Relaxed point defects in SrHfO3 (Pnma)

Each is one defect in a periodic cell, named by the atoms that it adds and removes. Nearby atoms may have rearranged, and its site needn't be the most stable one. Unless it was free, the lattice is the bulk crystal's, which may come from another functional.

Sb in place of one Hf atom (Hf15O48SbSr16, charge +1), relaxed in r2SCAN:
80
Lattice="0 0 11.5368 -5.7978 -8.1644 5.7684 5.7978 -8.1644 5.7684" pbc="T T T"
Sb 0 0 2.884
O 0.06 -1.969 3.236
O 1.608 -4.33 4.159
O -1.278 -4.336 4.49
Sr 0.131 -6.112 5.741
Hf -2.891 -8.156 5.766
Hf -2.899 -4.082 5.768
Hf 2.898 -4.082 5.769
Sr -0.13 -2.054 5.815
O -2.974 -6.125 6.142
O 2.823 -6.126 6.136
O -4.554 -8.426 7.109
O 1.311 -8.447 7.064
O 1.288 -3.808 7.05
O -1.613 -8.443 7.368
O 4.24 -8.425 7.42
O -1.617 -3.806 7.376
O -0.068 -6.124 8.277
Sr -3.005 -10.215 8.629
Sr 2.751 -10.22 8.625
Hf 0.001 -12.244 8.653
Hf 0 -8.163 8.653
Sr -2.753 -6.112 8.68
Sr 3.006 -6.11 8.678
Hf 0 -4.084 8.653
Hf -0.001 -0.001 8.653
O 0.063 -10.204 9.026
O 0.071 -2.041 9.017
O 1.617 -12.519 9.928
O -4.243 -7.904 9.885
O 1.611 -7.885 9.938
O 1.611 -4.356 9.934
O -1.312 -7.879 10.242
O 4.55 -7.902 10.194
O -1.29 -12.522 10.254
O -1.283 -4.359 10.262
O -2.819 -10.202 11.169
O 2.974 -10.203 11.163
Sr 0.129 -14.275 11.494
Hf -2.901 -8.169 11.545
Hf 2.889 -8.172 11.54
Sr 0.131 -6.124 11.5
Hf -2.898 -4.082 11.537
Hf 2.897 -4.082 11.536
Sr -0.122 -2.059 11.547
Sr -0.13 -10.217 11.562
O -2.997 -6.129 11.891
O 2.853 -6.13 11.891
O 1.279 -11.99 12.816
O -4.511 -8.442 12.814
O 1.295 -8.435 12.814
O 1.283 -3.812 12.819
O -1.608 -11.998 13.145
O -1.613 -8.432 13.129
O 4.196 -8.442 13.121
O -1.617 -3.812 13.149
O -0.064 -14.36 14.069
O -0.071 -6.116 14.061
Hf 0.002 -12.239 14.428
Sr -3.036 -10.217 14.399
Sr 2.786 -10.208 14.401
Hf 0.001 -8.163 14.422
Sr -2.784 -6.116 14.443
Sr 3.032 -6.115 14.444
Hf -0.003 -4.089 14.415
O 0.07 -10.213 14.782
O 1.615 -12.519 15.695
O -4.196 -7.886 15.719
O 1.613 -7.896 15.714
O -1.284 -12.517 16.024
O -1.297 -7.895 16.028
O 4.511 -7.887 16.029
O -2.854 -10.198 16.952
O 2.995 -10.2 16.953
Sr 0.122 -14.271 17.294
Sr -0.131 -10.201 17.343
Hf 2.899 -8.16 17.297
O 1.28 -11.971 18.577
O -1.613 -11.974 18.908
O -0.072 -14.288 19.825

Sb in place of one Hf atom (Hf39O120SbSr40, charge -1), relaxed in r2SCAN:
200
Lattice="5.7978 8.1644 -11.5368 5.7978 -8.1644 -11.5368 -11.5956 8.1644 -5.7684" pbc="T T T"
Sr 2.729 6.144 -25.994
Sb 0 8.169 -25.959
O 0.155 5.989 -25.441
O 4.525 3.802 -24.343
O -1.313 8.562 -24.184
O 2.981 6.12 -23.446
Sr 5.933 2.042 -23.099
Hf 2.898 4.077 -23.082
Sr -0.151 6.142 -23.008
O 8.613 2.045 -22.703
O -3.064 10.218 -22.647
O 1.28 4.362 -21.806
O 1.282 7.896 -21.799
O 9.828 -0.383 -21.498
O -1.62 4.355 -21.46
O 4.178 4.359 -21.459
O -1.662 7.885 -21.4
O -0.062 2.043 -20.573
O 5.712 2.042 -20.558
O -0.07 10.205 -20.568
Hf 5.795 0.001 -20.194
Sr 3.044 2.042 -20.159
Sr 8.864 2.02 -20.152
Sr -2.745 2.053 -20.159
Hf 0.005 4.082 -20.192
Hf 5.802 4.082 -20.191
Sr -3.052 6.114 -20.222
Sr 2.761 6.119 -20.225
Hf -0.003 8.167 -20.189
Sr -2.754 10.205 -20.141
O 0.088 6.123 -19.822
O 1.633 0.277 -18.928
O 7.415 0.265 -18.919
O -4.177 3.811 -18.92
O 1.622 3.801 -18.918
O 7.421 3.794 -18.921
O -4.177 8.441 -18.919
O 1.624 8.444 -18.917
O -4.176 11.974 -18.921
O -1.242 0.298 -18.587
O 4.52 0.278 -18.571
O -1.273 3.808 -18.58
O 4.519 3.807 -18.577
O -1.261 8.447 -18.558
O -1.269 11.945 -18.578
O 2.975 -2.042 -17.68
O 8.782 -2.041 -17.668
O -2.804 6.127 -17.698
O 2.975 6.124 -17.682
Sr -5.643 2.022 -17.371
Sr 5.659 -2.04 -17.276
Hf -2.881 -0.008 -17.333
Hf 2.898 0.001 -17.305
Hf 8.68 0.011 -17.278
Sr 0.139 2.043 -17.336
Sr 5.927 2.042 -17.331
Hf -2.9 4.089 -17.305
Hf 2.901 4.083 -17.308
Hf 8.691 4.071 -17.301
Sr -0.139 6.124 -17.283
Sr 5.658 6.125 -17.274
Hf -2.897 8.164 -17.309
Hf 2.899 8.165 -17.306
Sr -5.655 10.212 -17.339
Sr 0.14 10.205 -17.337
Hf -2.894 12.258 -17.308
O -2.977 2.045 -16.947
O 2.823 2.043 -16.931
O -2.969 10.207 -16.944
O -4.498 -0.371 -16.204
O 7.072 -3.804 -16.032
O 1.276 -0.277 -16.041
O 7.04 -0.298 -16.024
O -4.494 4.421 -16.025
O 1.283 4.365 -16.035
O 7.067 4.389 -16.032
O -4.515 7.88 -16.035
O 1.271 7.883 -16.046
O -4.517 12.522 -16.041
O 4.176 -3.8 -15.693
O -1.622 -0.264 -15.689
O 4.164 -0.275 -15.683
O -1.613 4.361 -15.699
O 4.177 4.361 -15.695
O -1.63 7.88 -15.691
O 4.175 7.885 -15.695
O -1.624 12.536 -15.69
O -5.944 2.166 -14.934
O -0.076 2.042 -14.8
O 5.714 2.045 -14.791
O -5.88 10.183 -14.822
O -0.087 10.208 -14.808
Sr 2.754 -2.04 -14.452
Sr -3.039 6.123 -14.45
Sr 2.757 6.128 -14.468
Hf 5.793 -4.08 -14.42
Hf 0.002 0 -14.417
Hf 5.79 0.001 -14.416
Sr 3.039 2.041 -14.389
Sr -2.736 2.064 -14.408
Hf -5.803 4.103 -14.429
Hf 0.005 4.083 -14.423
Hf 5.8 4.087 -14.422
Hf -5.798 8.164 -14.422
Hf -0.004 8.167 -14.429
Sr -2.758 10.196 -14.403
Hf -5.792 12.224 -14.412
Hf -0.004 12.248 -14.42
O 0.086 -2.04 -14.054
O 0.078 6.123 -14.053
O 5.86 -2.042 -14.037
O -5.715 6.142 -14.022
O 5.867 6.126 -14.042
O 1.62 -4.357 -13.153
O 1.642 0.283 -13.168
O 1.614 3.783 -13.151
O 1.611 8.463 -13.185
O -4.026 0.394 -13.113
O -4.181 3.796 -13.142
O -4.173 8.45 -13.149
O -4.165 11.875 -13.141
O 4.518 -4.361 -12.806
O -1.21 0.26 -12.762
O 4.525 0.285 -12.794
O -7.08 3.806 -12.802
O -1.277 3.807 -12.814
O 4.515 3.806 -12.81
O -7.079 8.447 -12.807
O -1.277 8.442 -12.811
O 4.516 8.435 -12.814
O -7.101 11.904 -12.818
O 2.915 6.111 -11.963
O 2.956 -2.035 -11.932
O -2.813 6.123 -11.913
Sr 0.14 2.046 -11.561
Sr -5.608 2.054 -11.57
Hf 2.871 8.161 -11.552
Sr -5.647 10.196 -11.573
Hf 2.901 -4.077 -11.53
Sr -0.136 -2.041 -11.512
Sr 5.648 -2.033 -11.502
Hf -2.871 0.006 -11.523
Hf 2.896 0 -11.538
Hf -2.892 4.08 -11.534
Hf 2.893 4.085 -11.54
Sr -5.941 6.117 -11.504
Sr -0.139 6.119 -11.513
Sr 5.61 6.113 -11.503
Hf -2.895 8.165 -11.536
O 2.814 2.042 -11.162
O -2.912 2.055 -11.108
O -8.792 10.203 -11.145
O -2.954 10.199 -11.141
O 1.273 -3.801 -10.268
O 1.277 -0.277 -10.264
O -4.514 4.36 -10.264
O 1.278 4.359 -10.26
O -4.524 7.88 -10.28
O 1.212 7.905 -10.311
O 4.167 -3.717 -9.933
O -1.611 -0.297 -9.889
O 4.174 -0.288 -9.925
O -7.419 4.357 -9.922
O -1.613 4.383 -9.923
O 4.181 4.37 -9.931
O -7.418 7.889 -9.923
O -1.642 7.881 -9.907
O -0.077 2.042 -9.02
Sr 2.759 -2.033 -8.672
Hf -5.799 4.08 -8.652
Hf -0.004 4.083 -8.651
Sr -8.841 6.126 -8.7
Sr -3.038 6.125 -8.685
Sr 2.738 6.104 -8.669
Hf -5.79 8.164 -8.659
Hf 0.005 -0.002 -8.646
Sr -2.755 2.038 -8.605
Sr 3.039 2.042 -8.623
O 0.087 -2.043 -8.266
O -5.714 6.122 -8.282
O 0.076 6.123 -8.274
O 1.631 0.285 -7.384
O -4.177 3.804 -7.379
O 1.614 3.806 -7.375
O -9.931 8.446 -7.447
O -1.27 0.283 -7.029
O -1.282 3.801 -7.039
O -8.539 6.114 -6.19
O 2.969 -2.042 -6.131
Hf 2.897 0.001 -5.766
Sr 0.14 2.042 -5.793
Hf -2.901 4.083 -5.766
Hf 2.901 4.077 -5.77
Sr -5.929 6.123 -5.742
O -2.975 2.042 -5.393
O 1.26 -0.282 -4.517
O -4.519 4.359 -4.498
O -0.087 2.043 -3.254
Hf 0.004 -0.001 -2.886
Sr -2.76 2.046 -2.85

Sb in place of one Hf atom (Hf39O120SbSr40, atomic moments summing to 1 μB), relaxed in r2SCAN:
200
Lattice="5.7978 8.1644 -11.5368 5.7978 -8.1644 -11.5368 -11.5956 8.1644 -5.7684" pbc="T T T"
Sr 2.76 6.123 -25.991
Sb 0 8.166 -25.958
O 0.103 6.09 -25.526
O 4.519 3.804 -24.346
O -1.282 8.496 -24.3
O 2.974 6.125 -23.449
Sr 5.932 2.044 -23.103
Hf 2.898 4.082 -23.076
Sr -0.143 6.121 -23.018
O 8.62 2.041 -22.7
O -2.999 10.208 -22.686
O 1.28 4.359 -21.801
O 1.279 7.889 -21.802
O 9.927 -0.319 -21.459
O -1.62 4.36 -21.462
O 4.179 4.362 -21.463
O -1.631 7.884 -21.447
O -0.075 2.042 -20.566
O 5.72 2.042 -20.564
O -0.075 10.207 -20.561
Hf 5.797 0.001 -20.192
Sr -2.758 2.045 -20.163
Sr 3.038 2.042 -20.16
Sr 8.836 2.039 -20.157
Hf 0.001 4.081 -20.188
Hf 5.799 4.082 -20.191
Sr -3.039 6.121 -20.218
Sr 2.762 6.12 -20.219
Hf -0.001 8.166 -20.189
Sr -2.761 10.207 -20.154
O 0.079 6.123 -19.818
O 1.623 0.281 -18.92
O 7.416 0.274 -18.918
O -4.177 3.806 -18.918
O 1.62 3.802 -18.917
O 7.417 3.802 -18.918
O -4.178 8.444 -18.918
O 1.621 8.443 -18.918
O -4.179 11.97 -18.917
O -1.27 0.285 -18.578
O 4.518 0.28 -18.577
O -1.277 3.803 -18.576
O 4.518 3.804 -18.579
O -1.275 8.445 -18.573
O -1.277 11.964 -18.577
O 2.976 -2.041 -17.681
O 8.782 -2.04 -17.681
O -2.818 6.125 -17.683
O 2.977 6.124 -17.681
Sr -5.652 2.042 -17.361
Sr 5.656 -2.041 -17.276
Hf -2.887 0.001 -17.316
Hf 2.899 0.001 -17.306
Hf 8.686 0 -17.295
Sr 0.141 2.043 -17.335
Sr 5.93 2.043 -17.336
Hf -2.898 4.085 -17.304
Hf 2.9 4.083 -17.306
Hf 8.696 4.079 -17.305
Sr -0.136 6.124 -17.277
Sr 5.661 6.124 -17.275
Hf -2.898 8.166 -17.306
Hf 2.899 8.165 -17.305
Sr -5.659 10.205 -17.339
Sr 0.138 10.206 -17.336
Hf -2.898 12.25 -17.306
O -2.979 2.042 -16.933
O 2.823 2.042 -16.93
O -2.975 10.207 -16.932
O -4.521 -0.319 -16.086
O 7.077 -3.8 -16.035
O 1.278 -0.279 -16.035
O 7.069 -0.284 -16.033
O -4.512 4.378 -16.03
O 1.281 4.364 -16.034
O 7.075 4.366 -16.034
O -4.519 7.885 -16.034
O 1.277 7.885 -16.036
O -4.517 12.527 -16.032
O 4.178 -3.8 -15.694
O -1.621 -0.274 -15.692
O 4.175 -0.279 -15.691
O -1.617 4.362 -15.694
O 4.178 4.361 -15.694
O -1.622 7.885 -15.692
O 4.177 7.887 -15.693
O -1.619 12.528 -15.693
O -5.895 2.073 -14.852
O -0.073 2.043 -14.796
O 5.72 2.041 -14.797
O -5.876 10.201 -14.803
O -0.078 10.207 -14.798
Sr 2.76 -2.041 -14.451
Sr -3.033 6.127 -14.453
Sr 2.761 6.124 -14.458
Hf 5.798 -4.079 -14.423
Hf 0.001 0 -14.419
Hf 5.795 0.001 -14.42
Sr 3.036 2.04 -14.39
Sr -2.743 2.057 -14.395
Hf -5.798 4.095 -14.421
Hf 0.003 4.084 -14.422
Hf 5.799 4.082 -14.423
Hf -5.797 8.164 -14.421
Hf -0.001 8.165 -14.424
Sr -2.758 10.204 -14.393
Hf -5.797 12.233 -14.421
O 0.078 -2.041 -14.047
O 5.873 -2.04 -14.044
O -5.718 6.127 -14.04
O 0.078 6.125 -14.047
O 5.874 6.123 -14.049
O 1.625 0.28 -13.152
O -4.176 8.445 -13.151
O 1.62 8.449 -13.156
O 1.62 -4.36 -13.149
O -4.132 0.328 -13.147
O -4.181 3.798 -13.146
O 1.62 3.8 -13.15
O -4.175 11.945 -13.149
O 4.519 -4.358 -12.811
O -1.263 0.277 -12.797
O 4.521 0.28 -12.806
O -7.078 3.803 -12.811
O -1.278 3.805 -12.81
O 4.518 3.803 -12.811
O -7.076 8.445 -12.809
O -1.278 8.444 -12.81
O 4.52 8.44 -12.808
O -7.082 11.95 -12.812
O 2.972 -2.039 -11.915
O -2.821 6.124 -11.914
O 2.962 6.121 -11.926
Sr 0.14 2.042 -11.566
Sr -5.644 2.056 -11.559
Sr -5.658 10.202 -11.568
Hf 2.901 -4.081 -11.535
Sr -0.134 -2.043 -11.508
Sr 5.659 -2.038 -11.507
Hf -2.888 0.001 -11.526
Hf 2.899 0.001 -11.537
Hf -2.897 4.083 -11.536
Hf 2.898 4.083 -11.538
Sr -5.936 6.124 -11.503
Sr -0.139 6.123 -11.508
Sr 5.647 6.109 -11.516
Hf -2.898 8.165 -11.537
Hf 2.889 8.165 -11.548
O 2.822 2.042 -11.161
O -8.776 10.205 -11.16
O -2.971 10.205 -11.159
O -2.958 2.045 -11.146
O 1.279 -3.802 -10.265
O 1.279 -0.279 -10.264
O -4.517 4.362 -10.263
O 1.279 4.361 -10.264
O -4.521 7.885 -10.268
O 1.263 7.889 -10.278
O 4.176 -3.781 -9.925
O -1.618 -0.284 -9.918
O 4.176 -0.28 -9.923
O -7.416 4.36 -9.926
O -1.619 4.366 -9.924
O 4.181 4.367 -9.927
O -7.417 7.886 -9.924
O -1.625 7.885 -9.922
O -0.077 2.041 -9.026
Sr 2.759 -2.039 -8.681
Hf 0.002 0 -8.65
Hf -5.798 4.083 -8.651
Hf -0.003 4.082 -8.653
Sr -8.834 6.123 -8.689
Sr -3.036 6.125 -8.684
Sr 2.742 6.109 -8.681
Hf -5.795 8.165 -8.655
Sr -2.761 2.042 -8.615
Sr 3.034 2.039 -8.622
O 0.079 -2.041 -8.276
O -5.719 6.124 -8.278
O 0.073 6.123 -8.278
O 1.623 0.281 -7.382
O -4.178 3.804 -7.379
O 1.618 3.805 -7.381
O -9.962 8.446 -7.398
O -1.276 0.28 -7.038
O -1.28 3.802 -7.041
O -8.6 6.122 -6.155
O 2.976 -2.041 -6.142
Hf 2.899 -0.001 -5.768
Sr 0.138 2.042 -5.797
Hf -2.899 4.083 -5.768
Hf 2.9 4.082 -5.771
Sr -5.93 6.122 -5.738
O -2.976 2.042 -5.393
O 1.275 -0.279 -4.502
O -4.517 4.361 -4.496
O -0.078 2.043 -3.257
Hf 0.002 0 -2.886
Sr -2.761 2.046 -2.855
Hf -5.798 4.083 -2.884

Sb in place of one Hf atom (Hf15O48SbSr16, charge +1), loosely relaxed in HSE06:
80
Lattice="0 0 11.5368 -5.7978 -8.1644 5.7684 5.7978 -8.1644 5.7684" pbc="T T T"
O 0.064 -1.964 3.232
O 1.604 -4.325 4.16
O -1.278 -4.335 4.489
Sr 0.129 -6.11 5.745
Hf -2.891 -8.155 5.766
Hf -2.899 -4.081 5.77
Hf 2.9 -4.082 5.768
Sr -0.132 -2.051 5.814
O -2.974 -6.125 6.139
O 2.82 -6.126 6.135
O -4.553 -8.422 7.116
O 1.313 -8.449 7.064
O 1.291 -3.807 7.051
O -1.61 -8.442 7.364
O 4.248 -8.421 7.419
O -1.616 -3.808 7.375
O -0.069 -6.124 8.279
Sr -3.002 -10.216 8.627
Sr 2.759 -10.215 8.627
Hf -0.003 -12.246 8.652
Hf 0 -8.164 8.653
Sb 5.796 -8.164 8.653
Sr -2.757 -6.11 8.679
Sr 3.005 -6.117 8.678
Hf -0.001 -4.084 8.652
O 0.068 -10.204 9.027
O 0.071 -2.04 9.019
O 1.616 -12.517 9.929
O -4.248 -7.908 9.885
O 1.607 -7.886 9.941
O 1.612 -4.354 9.935
O -1.316 -7.879 10.239
O 4.553 -7.905 10.191
O -1.288 -12.52 10.256
O -1.284 -4.357 10.262
O -2.821 -10.203 11.171
O 2.97 -10.203 11.165
Sr 0.125 -14.28 11.489
Hf -2.9 -8.17 11.546
Hf 2.891 -8.174 11.538
Sr 0.128 -6.124 11.499
Sr -0.131 -10.216 11.563
Sr -0.12 -2.058 11.553
O -2.999 -6.131 11.887
O 2.852 -6.133 11.89
O 1.274 -11.996 12.814
O -4.51 -8.44 12.814
O 1.298 -8.43 12.817
O 1.283 -3.815 12.82
O -1.606 -12.004 13.147
O -1.612 -8.428 13.126
O 4.197 -8.439 13.121
O -1.618 -3.816 13.147
O -0.064 -14.364 14.072
O -0.069 -6.115 14.066
Hf 0.005 -12.239 14.431
Sr -3.033 -10.214 14.396
Sr 2.786 -10.214 14.396
Hf -5.797 -8.162 14.421
Hf -0.002 -8.166 14.42
Sr -2.788 -6.119 14.443
Sr 3.038 -6.107 14.447
Hf -0.005 -4.087 14.412
O 0.07 -10.214 14.78
O 1.616 -12.515 15.694
O -4.198 -7.89 15.723
O 1.611 -7.9 15.715
O -1.288 -12.515 16.018
O -1.296 -7.898 16.028
O 4.506 -7.892 16.024
O -2.856 -10.197 16.952
O 2.997 -10.198 16.954
Sr 0.119 -14.265 17.29
Hf -2.897 -12.247 17.307
Hf 2.896 -12.247 17.305
Sr -0.131 -10.209 17.345
Hf 2.901 -8.158 17.299
O 1.285 -11.969 18.584
O -1.613 -11.973 18.908
O -0.071 -14.288 19.822

Sb in place of one Hf atom (Hf15O48SbSr16, atomic moments summing to 1 μB), relaxed in HSE06:
80
Lattice="0 0 11.5368 -5.7978 -8.1644 5.7684 5.7978 -8.1644 5.7684" pbc="T T T"
Sb -0.001 -0.002 2.886
O 0.104 -2.073 3.318
O 1.617 -4.392 4.164
O -1.293 -4.388 4.485
Sr 0.142 -6.126 5.741
Hf -2.898 -4.084 5.769
Hf 2.898 -4.085 5.769
Sr -0.139 -2.046 5.822
O -2.989 -6.127 6.146
O 2.825 -6.129 6.151
O -4.53 -8.485 6.995
O 1.261 -8.443 7.029
O 1.283 -3.807 7.046
O 4.133 -8.487 7.392
O -1.629 -8.441 7.386
O -1.611 -3.808 7.373
O -0.078 -6.126 8.281
Sr -3.045 -10.207 8.62
Sr 2.742 -10.222 8.623
Hf -0.001 -8.167 8.653
Sr -2.748 -6.109 8.678
Sr 3.043 -6.133 8.688
Hf 0.005 -4.087 8.652
Hf 0.001 -0.002 8.653
O 0.073 -10.21 9.022
O 0.079 -2.045 9.022
O 1.61 -12.521 9.932
O 1.623 -7.898 9.921
O -4.137 -7.836 9.921
O 1.617 -4.363 9.927
O -1.283 -12.529 10.263
O -1.265 -7.894 10.275
O 4.522 -7.834 10.307
O -1.282 -4.361 10.259
O -2.829 -10.207 11.152
O 2.996 -10.207 11.154
Sr 0.146 -14.291 11.488
Hf -2.892 -8.168 11.543
Hf 2.892 -8.166 11.544
Sr 0.137 -6.127 11.505
Hf -2.899 -4.085 11.538
Hf 2.897 -4.088 11.538
Sr -0.145 -10.209 11.565
Sr -0.152 -2.053 11.561
O -2.956 -6.123 11.929
O 2.791 -6.125 11.924
O 1.292 -11.949 12.82
O 1.276 -8.461 12.81
O -4.523 -8.441 12.803
O 1.279 -3.797 12.812
O -1.618 -11.949 13.144
O -1.613 -3.796 13.145
O -1.619 -8.458 13.151
O 4.17 -8.449 13.161
O -0.099 -14.267 13.991
O -0.081 -6.131 14.037
Hf -0.002 -12.241 14.421
Sr -3.037 -10.208 14.393
Sr 2.759 -10.214 14.391
Hf 0.001 -8.17 14.421
Hf 0.003 -4.095 14.423
Sr -2.76 -6.119 14.458
Sr 3.037 -6.127 14.45
O 0.079 -10.208 14.809
O 1.612 -12.543 15.701
O -4.169 -7.887 15.679
O 1.622 -7.882 15.69
O -1.282 -12.538 16.031
O -1.275 -7.883 16.035
O 4.523 -7.894 16.04
O -2.802 -10.212 16.924
O 2.967 -10.212 16.92
Sr 0.156 -14.279 17.282
Sr -0.138 -10.212 17.338
Hf -2.894 -8.168 17.298
Hf 2.891 -8.169 17.301
O 1.281 -11.977 18.584
O -1.621 -11.973 18.917
O -0.082 -14.29 19.821
Hf -0.007 -12.25 20.19

Sb in place of one Hf atom (Hf15O48SbSr16, charge -1), relaxed in HSE06:
80
Lattice="0 0 11.5368 -5.7978 -8.1644 5.7684 5.7978 -8.1644 5.7684" pbc="T T T"
O 0.155 -2.171 3.405
O 1.631 -4.453 4.168
O -1.309 -4.427 4.48
Sr 0.156 -6.134 5.741
Hf -2.898 -4.081 5.768
Hf 2.899 -4.083 5.768
Sr -0.153 -2.028 5.825
O -3.009 -6.122 6.148
O 2.836 -6.125 6.166
O -4.519 -8.538 6.869
O 1.205 -8.419 6.989
O 1.275 -3.805 7.036
O 4.027 -8.558 7.359
O -1.652 -8.423 7.41
O -1.606 -3.81 7.37
O -0.085 -6.121 8.293
Sr -3.085 -10.187 8.61
Sr 2.736 -10.227 8.633
Hf -0.013 -12.247 8.654
Hf -0.002 -8.165 8.653
Sr -2.736 -6.096 8.67
Sr 3.083 -6.145 8.698
Hf 0.012 -4.082 8.651
O 0.082 -10.209 9.01
O 0.09 -2.042 9.017
O 1.606 -12.515 9.934
O 1.644 -7.905 9.897
O -4.024 -7.76 9.946
O 1.626 -4.358 9.917
O -1.275 -12.525 10.269
O -1.206 -7.912 10.317
O -1.28 -4.347 10.256
O 4.501 -7.757 10.428
O -2.838 -10.205 11.139
O 3.014 -10.203 11.152
Sr 0.156 -14.305 11.478
Hf -2.878 -8.159 11.543
Sr 0.136 -6.117 11.512
Hf -2.899 -4.082 11.537
Hf 2.897 -4.083 11.538
Sr -0.158 -10.197 11.562
Hf 2.889 -8.153 11.552
Sr -0.192 -2.045 11.568
O -2.916 -6.109 11.962
O 2.727 -6.109 11.952
O 1.309 -11.904 12.825
O 1.25 -8.474 12.803
O -4.539 -8.43 12.786
O 1.277 -3.773 12.805
O -1.63 -11.883 13.139
O -1.609 -3.77 13.138
O -1.63 -8.471 13.18
O 4.139 -8.447 13.204
O -0.146 -14.168 13.906
O -0.09 -6.141 14.012
Sb 0 -16.324 14.419
Hf -0.01 -12.228 14.412
Sr -3.039 -10.192 14.394
Sr 2.733 -10.212 14.378
Hf -5.796 -8.164 14.42
Hf -0.001 -8.166 14.421
Hf 0.01 -4.101 14.431
Sr -2.733 -6.119 14.467
Sr 3.041 -6.138 14.452
O 0.087 -10.193 14.832
O -4.137 -7.883 15.633
O 1.608 -12.558 15.704
O 1.629 -7.862 15.662
O -1.281 -12.552 16.036
O -1.251 -7.86 16.042
O 4.536 -7.899 16.051
O -2.742 -10.218 16.899
O 2.921 -10.22 16.884
Sr 0.196 -14.28 17.275
Sr -0.14 -10.214 17.332
Hf -2.89 -8.173 17.289
Hf 2.876 -8.169 17.299
O 1.28 -11.981 18.586
O -1.628 -11.973 18.925
O -0.089 -14.286 19.824
